Relaxed point defects in MoTa6N7 (P31)

Each is one defect in a periodic cell, named by the atoms that it adds and removes. Nearby atoms may have rearranged, and its site needn't be the most stable one. Unless it was free, the lattice is the bulk crystal's, which may come from another functional.

One interstitial H atom (HMo3N21Ta18), relaxed in r2SCAN with the lattice free:
43
Lattice="-3.8891 -6.7342 0.0014 -7.7751 -0.0018 0.0001 0.0001 0.0017 -8.6112" pbc="T T T"
N -9.997 -6.431 -7.196
N -5.002 -5.451 -7.2
N -7.78 -4.496 -7.2
N -2.769 -3.516 -7.194
N -5.56 -2.571 -7.197
N -8.314 -1.61 -7.207
N -3.343 -0.643 -7.212
Ta -8.329 -6.108 -5.768
Ta -3.343 -5.133 -5.778
Ta -6.104 -4.182 -5.767
Ta -8.881 -3.202 -5.768
Ta -3.883 -2.24 -5.77
Ta -6.677 -1.286 -5.761
Mo -1.658 -0.321 -5.768
N -10.008 -6.398 -4.337
N -4.968 -5.439 -4.341
N -7.788 -4.483 -4.344
N -2.775 -3.534 -4.326
N -5.544 -2.575 -4.34
N -8.329 -1.618 -4.328
N -3.356 -0.664 -4.339
Ta -8.407 -6.116 -2.894
H -6.669 -5.775 -2.89
Ta -3.334 -5.139 -2.887
Ta -6.082 -4.103 -2.897
Ta -8.884 -3.21 -2.895
Ta -3.889 -2.247 -2.896
Mo -6.67 -1.283 -2.898
Ta -1.615 -0.377 -2.906
N -10.001 -6.419 -1.462
N -2.771 -3.521 -1.472
N -5.541 -2.582 -1.453
N -8.342 -1.606 -1.456
N -4.987 -5.463 -1.45
N -7.791 -4.477 -1.444
N -3.335 -0.662 -1.442
Ta -8.344 -6.1 -0.023
Mo -3.335 -5.143 -0.025
Ta -6.105 -4.185 -0.023
Ta -8.899 -3.21 -0.023
Ta -3.881 -2.259 -0.024
Ta -6.66 -1.28 -0.032
Ta -1.658 -0.314 -0.016
